Relaxed surfaces of YTe2Au (P3m1)

Miller indices refer to the conventional cell with roughly a = 4.4 Å, c = 7.2 Å. A slab's termination, or an adsorbate's site, needn't be the most stable one. Unless it was free, the lattice is the bulk crystal's, which may come from another functional.

A (01-13) slab (7 Au, 14 Te and 7 Y atoms), relaxed in r2SCAN with the first 9 atoms held:
28
Lattice="4.5219 0 0 -2.261 13.6652 0 0 0 28.9117" pbc="T T F"
Y 0 6.756 12.37
Te 2.261 4.719 13.243
Au 0 3.19 13.261
Te 0 12.068 13.651
Y 2.261 10.123 14.37
Te 0 8.085 15.243
Au 2.261 6.556 15.261
Te 0 1.77 15.651
Y 0 13.489 16.37
Te 2.261 2.019 7.657
Y 0 0.259 8.627
Te 0 11.581 8.583
Te 0 5.369 9.719
Au 2.261 11.011 10.046
Y 2.261 3.422 10.317
Au 0 12.7 11.027
Te 0 1.231 11.378
Te 2.261 8.765 11.668
Te 2.261 11.397 17.232
Te 2.261 5.062 17.565
Au 0 8.327 17.885
Y 0 3.189 18.397
Au 0 0.208 18.456
Te 2.261 0.871 19.799
Y 2.261 6.727 20.067
Au 2.261 3.464 20.445
Te 0 8.738 20.43
Te 0 4.739 21.377

A (01-12) slab (6 Au, 12 Te and 6 Y atoms), relaxed in r2SCAN with the first 8 atoms held:
24
Lattice="4.5219 0 0 0 10.4909 0 0 0 29.1311" pbc="T T F"
Te 2.261 7.924 12.861
Y 0 5.876 13.196
Au 0 2.206 13.391
Te 2.261 3.71 13.665
Te 0 0.356 15.466
Y 2.261 8.8 15.801
Au 2.261 5.129 15.996
Te 0 6.634 16.27
Te 2.261 2.142 7.657
Te 2.261 8.44 7.706
Y 0 0.219 8.252
Au 0 7.493 9.001
Te 0 5.062 10.256
Au 2.261 8.8 10.343
Y 2.261 2.943 10.568
Te 0 0.72 11.114
Te 2.261 3.119 17.922
Y 0 0.971 18.419
Te 2.261 9.287 18.838
Au 0 6.096 18.876
Au 2.261 0.889 20.568
Y 2.261 4.089 20.736
Te 0 6.018 21.445
Te 0 1.901 21.675
